Relaxed crystal structures

Tl2CdSnTe4 (I-42m), relaxed in PBE:
{"group": "I-42m", "cell": {"a": 8.697, "c": 7.307}, "sites": [["Tl", "4c", 0, 0.5, 0], ["Cd", "2a", 0, 0, 0], ["Sn", "2b", 0, 0, 0.5], ["Te", "8i", 0.1788, 0.1788, 0.2598]]}

CsInTe2 (C2/c), relaxed in PBE:
{"group": "C2/c", "cell": {"a": 9.338, "b": 12.816, "c": 7.263, "beta": 118.89}, "sites": [["Cs", "4e", 0, 0.3703, 0.25], ["In", "4e", 0, 0.9949, 0.25], ["Te", "8f", 0.1935, 0.1181, 0.1281]]}

Cs2Cu2HfTe4 (P42/mcm), relaxed in PBE:
{"group": "P4_2/mcm", "cell": {"a": 6.315, "c": 15.674}, "sites": [["Cs", "4j", 0.2491, 0.2491, 0.5], ["Hf", "2b", 0, 0, 0.25], ["Cu", "4e", 0, 0.5, 0.25], ["Te", "8o", 0.2552, 0.2552, 0.154]]}
